Relaxed point defects in InScAs2O8 (C2/m)

Each is one defect in a periodic cell, named by the atoms that it adds and removes. Nearby atoms may have rearranged, and its site needn't be the most stable one. Unless it was free, the lattice is the bulk crystal's, which may come from another functional.

One O vacancy (As16In8O63Sc8), relaxed in HSE06:
95
Lattice="0 11.103 0 8.2397 -5.5515 6.7998 8.4081 5.5515 -6.8011" pbc="T T T"
In 8.405 11.103 -6.798
As 7.13 8.33 -5.069
As 7.13 13.876 -5.069
O 8.121 4.175 -4.993
O 8.121 6.928 -4.993
O 8.128 9.713 -5.042
O 8.128 12.493 -5.042
O 6.18 8.319 -3.715
O 10.35 11.103 -3.721
O 6.18 13.887 -3.715
Sc 4.184 2.785 -3.369
Sc 8.148 5.552 -3.375
Sc 4.184 8.318 -3.369
Sc 8.361 11.103 -3.396
O 10.522 2.877 -3.066
O 10.522 8.226 -3.066
O 6.368 11.103 -3.053
O 6.263 5.552 -3.01
O 8.59 4.196 -1.758
O 8.59 6.907 -1.758
O 8.598 9.701 -1.751
O 8.598 12.505 -1.751
O 12.759 1.39 -1.701
As 9.582 2.797 -1.708
O 4.379 4.148 -1.679
O 12.749 4.167 -1.716
As 13.749 5.552 -1.678
O 12.749 6.936 -1.716
O 4.379 6.955 -1.679
As 9.582 8.306 -1.708
O 4.418 9.72 -1.733
O 12.759 9.713 -1.701
As 5.42 11.103 -1.699
As 13.757 11.103 -1.668
O 4.418 12.486 -1.733
As 5.333 5.552 -1.615
O 10.408 2.79 -0.268
O 10.408 8.313 -0.268
O 6.265 11.103 -0.269
O 14.632 11.103 -0.251
O 2.044 2.774 -0.249
O 6.25 5.552 -0.236
O 14.584 5.552 -0.24
O 2.044 8.329 -0.249
In 8.321 0 -0.002
In 12.476 2.776 0.014
In 8.313 5.552 0.016
In 12.476 8.327 0.014
In 0.054 11.103 -0.005
In 4.093 2.654 0.074
In 4.093 8.449 0.074
O 10.378 0 0.261
O 6.174 2.768 0.272
O 14.544 2.765 0.292
O 2.043 5.552 0.287
O 10.377 5.552 0.264
O 6.174 8.335 0.272
O 14.544 8.338 0.292
O 2.065 0 0.361
O 8.036 -1.385 1.728
O 12.197 -1.39 1.748
As 11.204 0 1.704
O 8.036 1.385 1.728
O 12.197 1.39 1.748
As 7.033 2.771 1.693
O 8.03 4.162 1.726
As 2.889 5.552 1.718
As 11.205 5.552 1.707
O 8.03 6.941 1.726
As 7.033 8.332 1.693
O 3.828 -1.385 1.822
O 3.828 1.385 1.822
O 3.872 4.159 1.757
O 12.196 4.159 1.754
O 3.872 6.944 1.757
O 12.196 6.944 1.754
As 2.7 0 1.954
O 10.253 0 3.055
O 6.119 2.775 3.071
O 10.243 5.552 3.051
O 6.119 8.328 3.071
Sc 4.127 -2.763 3.391
Sc 8.259 0 3.394
Sc 4.127 2.763 3.391
Sc 8.25 5.552 3.396
O 10.438 -2.772 3.751
O 6.282 0 3.765
O 10.438 2.772 3.751
O 6.267 5.552 3.756
O 8.494 4.165 5.048
O 8.494 6.938 5.048
As 9.481 -2.772 5.1
O 8.492 -1.38 5.058
O 8.492 1.38 5.058
As 9.481 2.772 5.1
